Relaxed structures from a DFT study of interstitial O at the Σ7 (321)[-111] symmetric tilt grain boundary in CsCl-type RuAl

They can include metastable forms and reference structures, such as a clean host or a free molecule. Learned potentials proposed many of the starting structures, and made any amorphous part.

A slab (Al90ORu90, net moment 8.6 μB), relaxed in r2SCAN with the first 24 atoms held:
181
Lattice="8.6113 -6.4441 0 6.889 6.4441 0 0 0 36.19" pbc="T T F"
Al 6.046 -1.102 15.931
Al 11.212 -1.102 15.931
Al 7.768 5.342 15.931
Ru 3.434 -1.059 16.024
Ru 8.601 -1.059 16.024
Ru 13.768 -1.059 16.024
Ru 1.659 0.991 17.229
Ru 6.826 0.991 17.229
Ru 11.992 0.991 17.229
Al 7.652 -5.491 17.29
Al 4.207 0.953 17.29
Al 9.374 0.953 17.29
Ru 6.867 -3.093 17.421
Ru 12.033 -3.093 17.421
Ru 8.589 3.351 17.421
Al 4.282 -3.061 17.555
Al 9.449 -3.061 17.555
Al 6.005 3.383 17.555
Ru 3.332 -0.911 18.633
Ru 8.499 -0.911 18.633
Ru 13.665 -0.911 18.633
Al 5.945 -0.894 18.704
Al 11.111 -0.894 18.704
Al 7.667 5.55 18.704
O 5.274 1.805 5.851
Al 4.067 0.645 6.405
Al 7.564 -5.64 6.478
Ru 6.839 0.788 6.534
Al 9.353 0.752 6.515
Ru 1.543 0.729 6.604
Ru 11.93 0.793 6.571
Ru 5.213 -1.48 7.237
Ru 10.394 -1.472 7.237
Al 2.663 -1.563 7.277
Al 7.81 -1.495 7.28
Al 12.96 -1.461 7.287
Ru 6.961 5.038 7.253
Ru 5.327 2.696 7.808
Ru 8.773 -3.817 7.865
Ru 10.503 2.614 7.886
Al 6.176 -3.753 8.011
Al 11.322 -3.754 8.012
Al 7.894 2.663 8.016
Ru 3.471 0.366 8.796
Ru 13.819 0.365 8.849
Al 6.06 0.336 8.858
Al 11.229 0.311 8.904
Ru 8.652 0.354 8.857
Al 0.892 0.342 8.953
Al 9.527 -1.953 9.621
Ru 12.128 -1.959 9.632
Al 4.356 -1.945 9.614
Ru 6.947 -1.947 9.632
Al 6.078 4.506 9.633
Ru 8.668 4.488 9.624
Al 7.85 -4.224 10.35
Al 4.408 2.208 10.322
Ru 10.424 -4.228 10.389
Ru 6.963 2.216 10.357
Al 9.572 2.214 10.352
Ru 12.14 2.209 10.382
Al 2.627 -0.109 11.206
Ru 5.2 -0.099 11.193
Al 7.783 -0.106 11.222
Ru 10.373 -0.109 11.222
Al 12.955 -0.11 11.222
Ru 6.922 6.341 11.233
Ru 3.465 -2.405 12.016
Al 6.035 -2.399 12.047
Ru 8.635 -2.402 12.02
Ru 5.188 4.038 12.022
Al 7.758 4.036 12.048
Al 11.207 -2.399 12.053
Al 9.553 -4.682 12.743
Ru 3.519 1.763 12.745
Al 6.109 1.755 12.726
Al 11.274 1.758 12.738
Ru 6.961 -4.68 12.752
Ru 8.684 1.76 12.753
Ru 1.741 -0.562 13.598
Al 4.336 -0.571 13.579
Ru 6.905 -0.561 13.6
Al 9.501 -0.572 13.593
Ru 12.076 -0.561 13.604
Al 14.666 -0.575 13.597
Al 7.703 -2.864 14.446
Al 4.257 3.579 14.449
Al 9.423 3.58 14.444
Ru 5.108 -2.895 14.515
Ru 10.278 -2.898 14.515
Ru 6.832 3.542 14.514
Al 2.778 1.293 15.027
Al 7.944 1.293 15.031
Al 13.11 1.297 15.032
Ru 8.77 -5.153 15.144
Ru 5.325 1.293 15.139
Ru 10.493 1.295 15.145
Ru 8.64 -4.949 19.434
Ru 5.195 1.495 19.433
Ru 10.363 1.496 19.433
Al 2.627 1.492 19.509
Al 7.794 1.491 19.509
Al 12.962 1.492 19.51
Ru 5.069 -2.69 20.148
Ru 10.236 -2.69 20.148
Ru 6.791 3.754 20.148
Al 7.638 -2.707 20.17
Al 4.193 3.737 20.17
Al 9.36 3.737 20.17
Ru 1.689 -0.379 21.029
Al 4.283 -0.359 21.029
Ru 6.855 -0.379 21.029
Al 9.45 -0.359 21.028
Ru 12.022 -0.379 21.029
Al 14.617 -0.359 21.029
Ru 6.866 -4.51 21.833
Al 9.452 -4.52 21.842
Ru 3.421 1.934 21.833
Al 6.007 1.924 21.842
Ru 8.588 1.934 21.832
Al 11.174 1.924 21.842
Ru 3.393 -2.215 22.574
Al 5.965 -2.224 22.574
Ru 8.56 -2.215 22.573
Al 11.132 -2.223 22.574
Ru 5.115 4.229 22.574
Al 7.687 4.221 22.574
Ru 8.581 -6.359 23.431
Al 2.557 0.083 23.42
Ru 5.136 0.085 23.431
Al 7.724 0.084 23.42
Ru 10.303 0.085 23.431
Al 12.89 0.083 23.42
Al 7.729 -4.051 24.211
Ru 10.308 -4.064 24.221
Al 4.285 2.393 24.211
Ru 6.863 2.38 24.221
Al 9.451 2.393 24.211
Ru 12.03 2.38 24.221
Al 4.249 -1.766 24.972
Ru 6.831 -1.765 24.973
Al 9.416 -1.766 24.972
Ru 11.998 -1.765 24.973
Al 5.972 4.678 24.972
Ru 8.553 4.679 24.973
Al 0.865 0.547 25.844
Ru 3.437 0.548 25.815
Al 6.032 0.547 25.844
Ru 8.604 0.548 25.815
Al 11.198 0.547 25.844
Ru 13.77 0.548 25.815
Al 6.013 -3.605 26.61
Ru 8.601 -3.61 26.594
Al 11.18 -3.605 26.61
Ru 5.156 2.834 26.594
Al 7.735 2.839 26.61
Ru 10.323 2.834 26.594
Al 2.518 -1.329 27.286
Al 7.684 -1.329 27.286
Al 12.851 -1.329 27.286
Ru 5.104 -1.296 27.357
Ru 10.271 -1.296 27.357
Ru 6.827 5.148 27.357
Al 7.805 -5.405 28.201
Al 4.36 1.04 28.201
Al 9.527 1.04 28.2
Ru 1.802 0.967 28.323
Ru 6.969 0.967 28.323
Ru 12.136 0.967 28.323
Al 4.337 -3.182 28.936
Al 9.504 -3.182 28.937
Al 6.059 3.262 28.936
Ru 6.903 -3.088 28.988
Ru 12.07 -3.088 28.988
Ru 8.625 3.356 28.988
Ru 3.262 -0.9 29.62
Ru 8.429 -0.9 29.62
Ru 13.596 -0.9 29.62
Al 5.822 -0.876 29.695
Al 10.989 -0.876 29.695
Al 7.545 5.568 29.695

A slab (Al90ORu90, net moment 8.4 μB), relaxed in r2SCAN with the first 24 atoms held:
181
Lattice="8.6113 -6.4441 0 6.889 6.4441 0 0 0 36.19" pbc="T T F"
Al 6.046 -1.102 15.931
Al 11.212 -1.102 15.931
Al 7.768 5.342 15.931
Ru 3.434 -1.059 16.024
Ru 8.601 -1.059 16.024
Ru 13.768 -1.059 16.024
Ru 1.659 0.991 17.229
Ru 6.826 0.991 17.229
Ru 11.992 0.991 17.229
Al 7.652 -5.491 17.29
Al 4.207 0.953 17.29
Al 9.374 0.953 17.29
Ru 6.867 -3.093 17.421
Ru 12.033 -3.093 17.421
Ru 8.589 3.351 17.421
Al 4.282 -3.061 17.555
Al 9.449 -3.061 17.555
Al 6.005 3.383 17.555
Ru 3.332 -0.911 18.633
Ru 8.499 -0.911 18.633
Ru 13.665 -0.911 18.633
Al 5.945 -0.894 18.704
Al 11.111 -0.894 18.704
Al 7.667 5.55 18.704
Al 7.631 -5.663 6.506
Al 4.187 0.781 6.506
Al 9.353 0.781 6.506
Ru 1.625 0.767 6.578
Ru 6.791 0.766 6.578
Ru 11.958 0.767 6.578
Ru 5.246 -1.435 7.224
Ru 10.413 -1.435 7.224
Ru 6.968 5.009 7.225
Al 2.677 -1.514 7.281
Al 7.844 -1.515 7.281
Al 13.01 -1.515 7.281
Ru 8.779 -3.811 7.875
Ru 5.334 2.633 7.875
Ru 10.501 2.633 7.875
Al 6.173 -3.742 7.993
Al 11.34 -3.742 7.994
Al 7.896 2.702 7.994
Ru 3.469 0.365 8.843
Ru 8.635 0.365 8.843
Ru 13.802 0.365 8.843
Al 0.884 0.329 8.906
Al 6.05 0.329 8.906
Al 11.217 0.329 8.906
Ru 6.952 -1.952 9.628
Ru 12.119 -1.952 9.628
Al 4.36 -1.943 9.614
Al 9.527 -1.943 9.614
Al 6.082 4.501 9.614
Ru 8.674 4.492 9.628
Al 7.852 -4.229 10.344
Al 4.407 2.215 10.344
Al 9.574 2.215 10.344
Ru 10.421 -4.228 10.375
Ru 6.976 2.216 10.375
Ru 12.143 2.216 10.375
Al 2.619 -0.106 11.22
Ru 5.199 -0.101 11.215
Al 7.785 -0.106 11.22
Ru 10.366 -0.101 11.215
Al 12.952 -0.106 11.22
Ru 6.921 6.343 11.215
Ru 3.467 -2.402 12.016
Al 6.038 -2.399 12.049
Ru 8.634 -2.402 12.016
Al 11.205 -2.399 12.049
Ru 5.189 4.042 12.016
Al 7.76 4.045 12.049
Al 9.552 -4.683 12.733
Al 6.108 1.761 12.733
Al 11.275 1.761 12.733
Ru 6.961 -4.679 12.75
Ru 3.517 1.765 12.75
Ru 8.684 1.765 12.75
Ru 1.738 -0.558 13.601
Al 4.332 -0.572 13.589
Ru 6.904 -0.559 13.602
Al 9.499 -0.572 13.589
Ru 12.071 -0.558 13.602
Al 14.666 -0.572 13.589
Al 7.702 -2.863 14.444
Al 4.257 3.582 14.444
Al 9.424 3.582 14.444
Ru 5.109 -2.897 14.514
Ru 10.276 -2.897 14.514
Ru 6.831 3.547 14.514
Al 2.777 1.297 15.032
Al 7.944 1.297 15.032
Al 13.111 1.297 15.032
Ru 8.771 -5.151 15.141
Ru 5.326 1.294 15.141
Ru 10.493 1.294 15.141
Ru 8.64 -4.949 19.433
Ru 5.195 1.496 19.434
Ru 10.361 1.496 19.433
Al 2.628 1.492 19.512
Al 7.793 1.492 19.508
Al 12.961 1.491 19.509
Ru 5.068 -2.69 20.147
Ru 6.792 3.755 20.148
Al 7.638 -2.707 20.168
Ru 10.237 -2.689 20.15
Al 4.196 3.739 20.174
Al 9.36 3.737 20.17
Ru 1.688 -0.38 21.028
Al 4.282 -0.357 21.028
Ru 6.855 -0.379 21.027
Al 9.449 -0.359 21.027
Ru 12.023 -0.379 21.03
Al 14.617 -0.361 21.031
Ru 6.867 -4.511 21.831
Al 9.451 -4.523 21.84
Ru 3.423 1.937 21.838
Al 6.009 1.927 21.843
Ru 8.587 1.934 21.83
Al 11.172 1.925 21.838
Ru 3.394 -2.214 22.572
Al 5.965 -2.223 22.569
Ru 8.561 -2.217 22.572
Al 11.135 -2.222 22.583
Ru 5.118 4.229 22.582
Al 7.69 4.221 22.577
Ru 8.582 -6.362 23.437
Al 2.556 0.08 23.415
Ru 5.137 0.089 23.428
Al 7.724 0.087 23.413
Ru 10.305 0.086 23.427
Al 12.894 0.082 23.423
Al 7.725 -4.058 24.212
Ru 10.304 -4.071 24.216
Al 4.289 2.399 24.229
Ru 6.86 2.384 24.225
Al 9.446 2.396 24.202
Ru 12.027 2.381 24.213
Al 4.253 -1.76 24.962
Ru 6.837 -1.765 24.961
Al 9.422 -1.77 24.969
Ru 12.009 -1.762 24.985
Al 5.976 4.672 24.995
Ru 8.554 4.687 24.979
Ru 8.603 0.547 25.801
Al 11.196 0.55 25.83
Ru 13.771 0.537 25.825
Ru 3.435 0.55 25.806
Al 6.03 0.552 25.833
Al 0.86 0.539 25.859
Al 6.017 -3.606 26.593
Ru 8.597 -3.623 26.588
Al 11.181 -3.598 26.578
Al 7.738 2.84 26.609
Ru 10.32 2.851 26.571
Ru 5.156 2.832 26.651
Al 7.699 -1.354 27.276
Al 2.527 -1.298 27.297
Ru 5.125 -1.305 27.332
Al 12.853 -1.331 27.321
Ru 10.277 -1.302 27.35
Ru 6.826 5.136 27.4
Al 7.804 -5.41 28.224
Al 4.372 0.997 28.182
Al 9.54 1.054 28.176
Ru 6.992 0.92 28.296
Ru 1.823 1.045 28.326
Ru 12.128 0.988 28.289
Al 4.353 -3.17 28.916
Al 9.431 -3.127 28.947
Ru 6.886 -3.098 28.988
Ru 11.974 -3.114 29.026
Al 6.184 3.163 28.994
Ru 8.683 3.367 28.976
Ru 3.288 -0.903 29.623
Ru 8.416 -0.847 29.62
Al 5.822 -0.885 29.693
Al 10.959 -0.805 29.677
Ru 13.566 -0.847 29.678
Al 7.603 5.623 29.678
O 4.96 3.625 30.202
